Relaxed crystal structures

HoPt7Ge2 (I4/mmm), relaxed in r2SCAN:
{"group": "I4/mmm", "cell": {"a": 4.056, "c": 20.356}, "sites": [["Ho", "2a", 0, 0, 0], ["Pt", "2b", 0, 0, 0.5], ["Pt", "4d", 0, 0.5, 0.25], ["Pt", "8g", 0, 0.5, 0.1028], ["Ge", "4e", 0, 0, 0.3251]]}

MgPtGe (Pnma), relaxed in r2SCAN:
{"group": "Pnma", "cell": {"a": 6.461, "b": 4.041, "c": 7.805}, "sites": [["Mg", "4c", 0.0303, 0.25, 0.6694], ["Ge", "4c", 0.1668, 0.25, 0.0572], ["Pt", "4c", 0.7811, 0.25, 0.1359]]}

PtBeGe (F-43m), relaxed in r2SCAN:
{"group": "F-43m", "cell": {"a": 5.686}, "sites": [["Be", "4b", 0.5, 0.5, 0.5], ["Ge", "4a", 0, 0, 0], ["Pt", "4c", 0.25, 0.25, 0.25]]}

Pt3Al5Ge (P3m1), relaxed in r2SCAN:
{"group": "P3m1", "cell": {"a": 4.182, "c": 10.19}, "sites": [["Pt", "1a", 0, 0, 0], ["Pt", "1c", "2/3", "1/3", 0.3327], ["Pt", "1b", "1/3", "2/3", 0.6645], ["Ge", "1a", 0, 0, 0.2512], ["Al", "1a", 0, 0, 0.7506], ["Al", "1c", "2/3", "1/3", 0.5846], ["Al", "1c", "2/3", "1/3", 0.0789], ["Al", "1b", "1/3", "2/3", 0.9135], ["Al", "1b", "1/3", "2/3", 0.4153]]}

MgTi3Pt4Ge4 (P-43m), relaxed in r2SCAN:
{"group": "P-43m", "cell": {"a": 5.978}, "sites": [["Ge", "1a", 0, 0, 0], ["Ge", "3c", 0, 0.5, 0.5], ["Mg", "1b", 0.5, 0.5, 0.5], ["Ti", "3d", 0.5, 0, 0], ["Pt", "4e", 0.2434, 0.2434, 0.2434]]}

Ti5Pt5AlGe2Si2 (I-4m2), relaxed in r2SCAN:
{"group": "I-4m2", "cell": {"a": 4.178, "c": 29.777}, "sites": [["Al", "2a", 0, 0, 0], ["Si", "4e", 0, 0, 0.4002], ["Ge", "4e", 0, 0, 0.2], ["Ti", "2b", 0, 0, 0.5], ["Ti", "4e", 0, 0, 0.1007], ["Ti", "4e", 0, 0, 0.3007], ["Pt", "4f", 0, 0.5, 0.0513], ["Pt", "4f", 0, 0.5, 0.6488], ["Pt", "2c", 0, 0.5, 0.25]]}

Ti5Pt5GaGe2Si2 (I-4m2), relaxed in r2SCAN:
{"group": "I-4m2", "cell": {"a": 4.179, "c": 29.732}, "sites": [["Ga", "2a", 0, 0, 0], ["Si", "4e", 0, 0, 0.4], ["Ge", "4e", 0, 0, 0.1998], ["Ti", "2b", 0, 0, 0.5], ["Ti", "4e", 0, 0, 0.1002], ["Ti", "4e", 0, 0, 0.3007], ["Pt", "4f", 0, 0.5, 0.0522], ["Pt", "4f", 0, 0.5, 0.6487], ["Pt", "2c", 0, 0.5, 0.25]]}

Ti3Pt3GaGeSi (Cm), relaxed in r2SCAN:
{"group": "Im", "cell": {"a": 12.622, "b": 4.165, "c": 5.955, "beta": 89.98}, "sites": [["Ga", "2a", 0, 0, 0], ["Si", "2a", 0.3333, 0, -0.0038], ["Ge", "2a", 0.6675, 0, -0.0023], ["Ti", "2a", 0.0008, 0, 0.4906], ["Ti", "2a", 0.334, 0, 0.499], ["Ti", "2a", 0.6661, 0, 0.4953], ["Pt", "2a", 0.171, 0, 0.2415], ["Pt", "2a", 0.4963, 0, 0.2385], ["Pt", "2a", 0.8334, 0, 0.2567]]}

Ti2NbPt3Al2Ge (Imm2), relaxed in r2SCAN:
{"group": "Imm2", "cell": {"a": 4.176, "b": 12.812, "c": 6.047}, "sites": [["Ge", "2a", 0, 0, 0], ["Al", "4d", 0, 0.3313, -0.0006], ["Nb", "2a", 0, 0, 0.4952], ["Ti", "4d", 0, 0.3335, 0.4926], ["Pt", "2b", 0, 0.5, 0.245], ["Pt", "4d", 0, 0.1684, 0.2466]]}
